Relaxed point defects in Sc4Ge3 (I-43d)

Each is one defect in a periodic cell, named by the atoms that it adds and removes. Nearby atoms may have rearranged, and its site needn't be the most stable one. Unless it was free, the lattice is the bulk crystal's, which may come from another functional.

One Sc vacancy (Ge24Sc31), relaxed in r2SCAN+rVV10:
55
Lattice="-8.2313 -8.2313 0 -8.2313 0 8.2313 16.4625 16.4625 -16.4625" pbc="T T T"
Sc 13.857 14.955 -14.979
Sc 10.846 10.846 -13.848
Ge 8.222 10.383 -13.288
Ge 6.194 7.227 -12.361
Ge 10.295 13.405 -12.341
Sc 4.685 4.685 -11.777
Sc 3.549 7.693 -11.738
Sc 6.729 9.728 -10.849
Sc 9.72 10.855 -10.846
Ge 7.204 12.352 -10.294
Sc 6.729 6.729 -9.734
Sc 9.715 13.857 -9.739
Ge 4.102 6.194 -9.235
Sc 4.724 11.771 -8.802
Sc 3.318 8.799 -8.686
Ge 2.073 3.078 -8.236
Ge 6.108 9.229 -8.243
Sc 0.52 0.52 -7.711
Sc -0.546 3.555 -7.675
Ge 0.031 6.239 -7.302
Sc 2.623 5.617 -6.744
Sc 5.613 6.729 -6.735
Ge 5.173 12.352 -6.168
Ge 3.175 8.222 -6.08
Sc -2.615 1.489 -5.608
Sc 2.62 2.62 -5.611
Ge -0.005 2.073 -5.153
Sc 0.568 7.776 -4.913
Sc -0.538 4.725 -4.682
Ge -2.063 -1.027 -4.111
Ge 2.069 5.153 -4.128
Sc -3.55 -3.55 -3.55
Sc -4.692 -0.571 -3.507
Ge -4.11 2.064 -3.058
Sc -1.508 1.484 -2.606
Sc 1.487 2.623 -2.614
Ge 0.998 8.219 -2.123
Ge -1.004 4.102 -2.038
Sc -1.483 -1.483 -1.483
Sc 1.496 5.613 -1.502
Ge -4.111 -2.063 -1.027
Sc -4.676 0.556 -0.546
Sc -3.507 3.549 -0.538
Ge -6.08 -5.057 -0.009
Ge -1.993 0.929 0.031
Sc -8.686 -4.913 0.568
Ge -8.243 -2.123 0.998
Sc -5.608 -2.615 1.489
Ge -5.153 -0.005 2.073
Ge -3.078 4.104 2.069
Sc -10.845 -6.744 2.623
Sc -8.802 -3.507 3.54
Sc -7.675 -0.546 3.555
Ge -12.359 -6.162 5.153
Ge -7.302 0.031 6.239

One Ge vacancy (Ge23Sc32), relaxed in r2SCAN+rVV10:
55
Lattice="-8.2313 -8.2313 0 -8.2313 0 8.2313 16.4625 16.4625 -16.4625" pbc="T T T"
Sc 8.701 8.822 -15.925
Sc 13.851 14.974 -14.986
Ge 8.269 10.256 -13.391
Ge 6.128 7.194 -12.341
Ge 10.296 13.358 -12.34
Sc 4.679 4.692 -11.775
Sc 11.756 15.913 -11.77
Sc 9.726 10.838 -10.866
Sc 6.719 9.727 -10.821
Ge 7.202 12.347 -10.289
Sc 1.495 5.624 -9.712
Ge 4.113 6.194 -9.191
Sc 3.51 8.78 -8.757
Sc 4.679 11.77 -8.78
Ge 2.065 3.104 -8.239
Ge 6.136 9.245 -8.198
Sc 0.553 0.581 -7.662
Sc -0.546 3.584 -7.669
Ge 0.038 6.206 -7.188
Sc 5.703 6.711 -6.764
Sc 2.664 5.648 -6.722
Ge 5.166 12.352 -6.167
Sc -2.528 1.52 -5.583
Sc 2.664 10.815 -5.625
Ge 0.046 2.064 -5.136
Sc -0.567 4.67 -4.68
Sc 0.47 7.641 -4.654
Ge -2.096 -1.014 -4.148
Ge 2.06 5.214 -4.137
Sc -3.553 -3.539 -3.566
Sc 3.51 7.683 -3.59
Ge -4.118 2.037 -3.156
Sc -1.491 1.494 -2.613
Sc 1.495 2.63 -2.634
Ge -1.029 4.116 -2.058
Ge 1.008 8.225 -2.053
Sc -6.737 -2.63 -1.481
Sc -1.512 -1.495 -1.526
Sc -1.491 6.737 -1.503
Ge -4.123 -2.065 -1.047
Sc -4.706 0.55 -0.577
Sc -3.552 3.539 -0.572
Ge -6.171 -5.214 0.021
Ge -2.103 1.037 -0.006
Sc -0.567 3.561 0.564
Ge -8.186 -2.064 1.021
Sc -5.583 -2.635 1.508
Ge -5.145 0 2.058
Ge -3.065 4.11 2.051
Sc -10.842 -6.742 2.639
Sc -5.583 2.635 2.608
Sc -7.678 -0.581 3.547
Sc -8.777 -3.584 3.553
Ge -12.354 -6.166 5.162
Ge -7.224 0.006 6.168
